Relaxed surfaces of Pd4Sb (R-3m)

Miller indices refer to the conventional cell with roughly a = 5.7 Å, c = 34.7 Å. A slab's termination, or an adsorbate's site, needn't be the most stable one. Unless it was free, the lattice is the bulk crystal's, which may come from another functional.

A (0001) slab (16 Pd and 4 Sb atoms), relaxed in r2SCAN:
20
Lattice="5.6502 0 0 -2.8251 4.8932 0 0 0 23.5215" pbc="T T F"
Sb 0 0 7.164
Pd 2.825 0.006 7.191
Pd 1.418 2.444 7.191
Pd 4.232 2.444 7.191
Pd 0 1.615 9.466
Sb 2.825 1.631 9.497
Pd -1.427 4.086 9.466
Pd 1.427 4.086 9.466
Pd 0 0 11.761
Pd 2.825 0 11.761
Pd -1.413 2.447 11.761
Pd 1.413 2.447 11.761
Sb 0 3.262 14.024
Pd 1.398 0.807 14.056
Pd 4.252 0.807 14.056
Pd 2.825 3.279 14.056
Pd -1.407 2.45 16.331
Pd 1.407 2.45 16.331
Pd 0 4.887 16.331
Sb 0 0 16.357

A (01-12) slab (48 Pd and 12 Sb atoms), relaxed in r2SCAN with the first 20 atoms held:
60
Lattice="5.6502 0 0 0 12.0021 0 0 0 27.4969" pbc="T T F"
Sb 2.825 11.043 11.849
Pd 0 11.116 11.866
Pd 1.413 8.677 12.028
Pd 4.238 8.677 12.028
Pd 2.825 6.239 12.19
Sb 0 6.311 12.207
Pd 0 3.568 13.117
Sb 2.825 3.606 13.138
Pd 1.421 1.123 13.279
Pd 4.229 1.123 13.279
Pd 1.415 10.45 14.225
Pd 4.235 10.45 14.225
Pd 0 8.012 14.383
Pd 2.825 8.012 14.383
Pd 1.415 5.575 14.54
Pd 4.235 5.575 14.54
Pd 1.421 2.899 15.486
Pd 4.229 2.899 15.486
Sb 2.825 0.416 15.627
Pd 0 0.454 15.648
Sb 0 0.341 7.262
Pd 2.825 0.342 7.285
Pd 1.393 9.954 7.389
Pd 4.258 9.954 7.389
Pd 0 7.478 7.559
Sb 2.825 7.667 7.569
Sb 0 4.841 8.359
Pd 2.825 4.989 8.35
Pd 1.413 2.467 8.471
Pd 4.237 2.467 8.471
Pd 1.399 11.802 9.557
Pd 4.251 11.802 9.557
Pd 0 9.332 9.719
Pd 2.825 9.348 9.699
Pd 1.406 6.899 9.847
Pd 4.244 6.899 9.847
Pd 1.397 4.231 10.699
Pd 4.253 4.231 10.699
Sb 0 1.8 10.84
Pd 2.825 1.825 10.937
Sb 0 9.637 16.627
Pd 2.825 9.73 16.561
Pd 1.422 7.316 16.719
Pd 4.229 7.316 16.719
Pd 0 4.898 16.85
Sb 2.825 4.93 17.018
Pd 2.825 2.165 17.796
Pd 1.389 11.691 17.937
Pd 4.261 11.691 17.937
Sb 0 2.272 17.951
Pd 0 6.615 19.04
Pd 1.393 9.032 18.973
Pd 4.258 9.032 18.973
Pd 2.825 6.62 19.077
Pd 1.413 4.203 19.22
Pd 4.237 4.203 19.22
Pd 1.408 1.471 20.084
Pd 4.243 1.471 20.084
Pd 2.825 11.081 20.197
Sb 0 11.058 20.251

A (02-21) slab (80 Pd and 20 Sb atoms), relaxed in r2SCAN:
100
Lattice="5.6502 0 0 -2.8251 23.158 0 0 0 25.3552" pbc="T T F"
Sb 2.807 2.343 7.31
Pd 0.026 2.388 7.379
Pd -1.453 18.731 7.423
Sb 2.812 7.028 7.459
Pd -1.436 13.983 7.453
Pd 1.419 14.045 7.538
Pd 0.083 6.964 7.6
Pd 1.398 18.68 7.568
Sb 2.809 16.33 7.785
Pd 4.239 0.047 7.857
Pd 1.426 0.103 7.904
Pd 0.01 11.619 7.852
Pd 2.827 11.617 7.903
Pd -0.13 16.355 7.927
Pd 4.2 4.633 8.03
Pd 1.413 4.616 8.23
Sb 2.81 20.939 8.192
Pd 4.241 9.24 8.275
Pd -0.074 20.936 8.317
Pd 1.459 9.222 8.401
Pd 4.137 2.168 9.643
Sb -0.014 13.593 9.666
Sb -0.003 18.37 9.744
Pd 1.345 2.202 9.84
Pd 4.104 6.807 9.79
Pd 2.924 13.611 9.871
Pd 3.027 18.202 9.906
Pd 1.352 6.754 10.084
Pd 1.527 15.889 10.184
Pd 1.404 11.318 10.285
Pd 4.25 11.321 10.297
Pd 0.021 22.927 10.297
Pd 2.851 22.934 10.266
Sb 2.782 4.376 10.513
Pd -0.224 4.445 10.647
Pd -1.276 15.875 10.626
Pd 1.562 20.531 10.564
Sb 2.842 9.058 10.736
Pd -0.09 8.987 10.768
Pd -1.277 20.506 10.863
Pd 1.243 18.081 12.045
Sb -0.002 1.79 12.145
Pd 1.3 13.469 12.096
Pd 2.976 1.856 12.175
Pd -1.517 13.496 12.336
Pd 3.056 6.326 12.42
Sb 0.036 6.465 12.411
Pd -1.514 18.065 12.491
Pd 0 11.062 12.678
Pd 2.825 11.062 12.678
Pd -1.413 22.641 12.678
Pd 1.413 22.641 12.678
Pd 1.514 4.059 12.864
Sb -0.036 15.659 12.944
Pd 2.594 15.798 12.935
Pd 1.517 8.628 13.019
Sb 0.002 20.334 13.21
Pd 2.674 20.268 13.181
Pd 4.407 4.043 13.31
Pd 4.35 8.655 13.259
Pd 1.277 1.618 14.492
Pd 0.09 13.137 14.587
Sb 2.808 13.067 14.619
Pd 1.276 6.249 14.729
Pd 0.224 17.679 14.708
Pd 4.088 1.593 14.791
Sb 2.868 17.748 14.842
Pd 1.4 10.804 15.058
Pd 4.246 10.806 15.07
Pd -0.025 22.348 15.089
Pd 2.804 22.355 15.058
Pd 4.123 6.235 15.171
Pd -1.352 15.37 15.272
Pd 2.623 3.922 15.449
Pd 2.726 8.513 15.484
Pd -1.345 19.922 15.515
Sb 0.003 3.755 15.611
Pd 1.546 15.318 15.566
Sb 0.014 8.531 15.689
Pd 1.513 19.956 15.712
Pd 0.074 1.188 17.038
Pd -1.459 12.902 16.954
Pd 1.409 12.884 17.08
Pd -1.413 17.509 17.126
Sb 2.84 1.185 17.163
Pd 1.45 17.491 17.326
Pd 0.13 5.769 17.428
Pd -0.01 10.505 17.503
Pd 2.823 10.507 17.452
Pd -1.426 22.021 17.451
Pd 1.412 22.077 17.498
Sb 2.841 5.794 17.57
Pd 4.252 3.444 17.787
Pd 4.231 8.079 17.817
Pd -0.083 15.16 17.755
Pd 1.453 3.393 17.932
Pd 1.436 8.141 17.902
Sb 2.838 15.097 17.896
Pd -0.026 19.736 17.976
Sb 2.843 19.781 18.045
